Relaxed point defects in Zr3Si2 (P4/mbm)

Each is one defect in a periodic cell, named by the atoms that it adds and removes. Nearby atoms may have rearranged, and its site needn't be the most stable one. Unless it was free, the lattice is the bulk crystal's, which may come from another functional.

Pd in place of one Si atom (PdSi23Zr36), relaxed in r2SCAN:
60
Lattice="7.1059 7.1059 0 -7.1059 7.1059 0 0 0 11.12" pbc="T T T"
Si 0.857 2.689 0
Zr 3.538 3.54 0
Zr -3.554 3.575 0
Si -0.864 4.41 0
Si -4.418 6.241 0
Pd 2.675 6.228 0
Zr -7.084 7.105 0
Zr -0.013 7.091 0
Si -2.681 7.978 0
Si 4.432 7.985 0
Si 0.87 9.779 0
Si -0.88 11.528 0
Zr -2.315 5.866 1.849
Zr -4.793 8.344 1.849
Zr -1.247 2.306 1.857
Zr 1.206 4.759 1.888
Zr 4.833 5.878 1.885
Zr 2.325 8.386 1.885
Zr -1.231 9.428 1.854
Zr 1.236 11.895 1.85
Si 0.866 2.68 3.718
Zr 3.55 3.549 3.706
Zr -3.554 3.557 3.71
Si -0.873 4.419 3.718
Si -4.418 6.24 3.703
Si 2.688 6.241 3.69
Zr -7.102 7.105 3.71
Zr -0.004 7.103 3.706
Si -2.686 7.973 3.699
Si 4.422 7.974 3.715
Si 0.863 9.795 3.717
Si -0.864 11.521 3.717
Zr -1.235 2.318 5.56
Zr 1.241 4.794 5.56
Zr -2.323 5.878 5.56
Zr 4.788 5.867 5.56
Zr -4.781 8.336 5.56
Zr 2.314 8.341 5.56
Zr -1.248 9.411 5.56
Zr 1.242 11.9 5.56
Si 0.866 2.68 7.402
Zr 3.55 3.549 7.414
Zr -3.554 3.557 7.41
Si -0.873 4.419 7.402
Si -4.418 6.24 7.417
Si 2.688 6.241 7.43
Zr -7.102 7.105 7.41
Zr -0.004 7.103 7.414
Si -2.686 7.973 7.421
Si 4.422 7.974 7.405
Si 0.863 9.795 7.403
Si -0.864 11.521 7.403
Zr 1.206 4.759 9.232
Zr 4.833 5.878 9.235
Zr 2.325 8.386 9.235
Zr -1.247 2.306 9.263
Zr -2.315 5.866 9.271
Zr -4.793 8.344 9.271
Zr -1.231 9.428 9.266
Zr 1.236 11.895 9.27

Fe in place of one Zr atom (FeSi24Zr35, net moment 1.4 μB), relaxed in r2SCAN:
60
Lattice="7.1059 7.1059 0 -7.1059 7.1059 0 0 0 11.12" pbc="T T T"
Fe 0 0 0
Si 0.865 2.659 0
Zr -3.553 3.553 0
Zr 3.553 3.553 0
Si -0.863 4.398 0
Si -4.447 6.241 0
Si 2.708 6.243 0
Zr 0 7.106 0
Si -2.708 7.969 0
Si 4.447 7.971 0
Si 0.863 9.814 0
Si -0.865 11.553 0
Zr -1.209 2.276 1.846
Zr 1.244 4.78 1.846
Zr -2.326 5.862 1.846
Zr 4.83 5.897 1.846
Zr -4.83 8.315 1.846
Zr 2.326 8.35 1.846
Zr -1.244 9.432 1.846
Zr 1.209 11.936 1.846
Si 0.873 2.684 3.708
Zr -3.553 3.553 3.693
Zr 3.553 3.553 3.693
Si -0.864 4.414 3.695
Si -4.422 6.233 3.708
Si 2.692 6.242 3.695
Zr 0 7.106 3.693
Si -2.692 7.97 3.695
Si 4.422 7.979 3.708
Si 0.864 9.798 3.695
Si -0.873 11.527 3.708
Zr 0 0 3.752
Zr -1.235 2.322 5.56
Zr 1.237 4.794 5.56
Zr -2.312 5.869 5.56
Zr 4.784 5.871 5.56
Zr -4.784 8.341 5.56
Zr 2.312 8.343 5.56
Zr -1.237 9.418 5.56
Zr 1.235 11.89 5.56
Zr 0 0 7.368
Si 0.873 2.684 7.412
Zr -3.553 3.553 7.427
Zr 3.553 3.553 7.427
Si -0.864 4.414 7.425
Si -4.422 6.233 7.412
Si 2.692 6.242 7.425
Zr 0 7.106 7.427
Si -2.692 7.97 7.425
Si 4.422 7.979 7.412
Si 0.864 9.798 7.425
Si -0.873 11.527 7.412
Zr -1.209 2.276 9.274
Zr 1.244 4.78 9.274
Zr -2.326 5.862 9.274
Zr 4.83 5.897 9.274
Zr -4.83 8.315 9.274
Zr 2.326 8.35 9.274
Zr -1.244 9.432 9.274
Zr 1.209 11.936 9.274

Fe in place of one Si atom (FeSi23Zr36, net moment 2.5 μB), relaxed in r2SCAN:
60
Lattice="7.1059 7.1059 0 -7.1059 7.1059 0 0 0 11.12" pbc="T T T"
Si 0.859 2.682 0
Zr -3.553 3.569 0
Zr 3.534 3.551 0
Si -0.871 4.412 0
Si -4.419 6.24 0
Fe 2.687 6.24 0
Zr -7.09 7.105 0
Zr -0.002 7.087 0
Si -2.684 7.975 0
Si 4.419 7.972 0
Si 0.862 9.788 0
Si -0.871 11.521 0
Zr -1.24 2.313 1.848
Zr 1.224 4.777 1.85
Zr -2.318 5.867 1.852
Zr 4.809 5.878 1.855
Zr -4.791 8.341 1.852
Zr 2.325 8.362 1.855
Zr -1.233 9.426 1.862
Zr 1.237 11.895 1.855
Si 0.867 2.686 3.711
Zr -3.554 3.555 3.703
Si -0.867 4.42 3.711
Si -4.42 6.239 3.706
Si 2.687 6.24 3.681
Zr -7.104 7.105 3.703
Zr -0.006 7.107 3.714
Si -2.687 7.972 3.705
Si 4.424 7.977 3.713
Si 0.866 9.792 3.711
Zr -3.551 10.653 3.714
Si -0.867 11.525 3.711
Zr -1.233 2.32 5.56
Zr 1.24 4.793 5.56
Zr -2.318 5.87 5.56
Zr 4.786 5.868 5.56
Zr -4.789 8.341 5.56
Zr 2.315 8.339 5.56
Zr -1.241 9.417 5.56
Zr 1.237 11.896 5.56
Si 0.867 2.686 7.409
Zr -3.554 3.555 7.417
Si -0.867 4.42 7.409
Si -4.42 6.239 7.414
Si 2.687 6.24 7.439
Zr -7.104 7.105 7.417
Zr -0.006 7.107 7.406
Si -2.687 7.972 7.415
Si 4.424 7.977 7.407
Si 0.866 9.792 7.409
Zr -3.551 10.653 7.406
Si -0.867 11.525 7.409
Zr -1.24 2.313 9.272
Zr 1.224 4.777 9.27
Zr -2.318 5.867 9.268
Zr 4.809 5.878 9.265
Zr -4.791 8.341 9.268
Zr 2.325 8.362 9.265
Zr -1.233 9.426 9.258
Zr 1.237 11.895 9.265
